Relaxed crystal structures

SrLa2O4 (Pnma), relaxed in HSE06:
{"group": "Pnma", "cell": {"a": 10.391, "b": 3.644, "c": 12.387}, "sites": [["Sr", "4c", 0.2498, 0.25, 0.1434], ["La", "4c", 0.4064, 0.25, 0.3899], ["La", "4c", 0.4323, 0.25, 0.8815], ["O", "4c", 0.1418, 0.25, 0.5122], ["O", "4c", 0.223, 0.25, 0.8093], ["O", "4c", 0.4341, 0.25, 0.5841], ["O", "4c", 0.4859, 0.25, 0.2098]]}

BaLa2O4 (Cmce), relaxed in HSE06:
{"group": "Cmce", "cell": {"a": 6.823, "b": 13.56, "c": 6.457}, "sites": [["La", "8f", 0, 0.1741, 0.5608], ["Ba", "4a", 0, 0, 0], ["O", "8e", 0.25, 0.4021, 0.25], ["O", "8f", 0, 0.1774, 0.2022]]}
